Relaxed crystal structures

CsCuAu2S2 (C2/m), relaxed in r2SCAN+rVV10:
{"group": "C2/m", "cell": {"a": 9.455, "b": 6.273, "c": 5.511, "beta": 91.96}, "sites": [["Cs", "2a", 0, 0, 0], ["Cu", "2d", 0, 0.5, 0.5], ["Au", "4f", 0.25, 0.25, 0.5], ["S", "4i", 0.3437, 0, 0.7759]]}

Cs3AgSe2 (R-3c), relaxed in r2SCAN+rVV10:
{"group": "R-3c", "cell": {"a": 9.687, "c": 19.36}, "sites": [["Cs", "18e", 0.2811, 0, 0.25], ["Ag", "6b", 0, 0, 0], ["Se", "12c", 0, 0, 0.1266]]}

CsRb2BP2 (C2/c), relaxed in r2SCAN+rVV10:
{"group": "C2/c", "cell": {"a": 9.787, "b": 9.053, "c": 9.593, "beta": 110.19}, "sites": [["Cs", "4e", 0, 0.163, 0.25], ["Rb", "8f", 0.2102, 0.4499, 0.9835], ["B", "4e", 0, 0.7769, 0.25], ["P", "8f", 0.1204, 0.2249, 0.6485]]}

CsRb(SH)2 (I4/m), relaxed in r2SCAN+rVV10:
{"group": "I4/m", "cell": {"a": 8.009, "c": 8.906}, "sites": [["Cs", "4d", 0, 0.5, 0.25], ["Rb", "4e", 0, 0, 0.2317], ["H", "8h", 0.2566, 0.4173, 0], ["S", "8h", 0.2481, 0.7427, 0]]}

CsZnP (P63/mmc), relaxed in r2SCAN+rVV10:
{"group": "P6_3/mmc", "cell": {"a": 4.076, "c": 11.566}, "sites": [["Cs", "2a", 0, 0, 0], ["Zn", "2c", "1/3", "2/3", 0.25], ["P", "2d", "1/3", "2/3", 0.75]]}
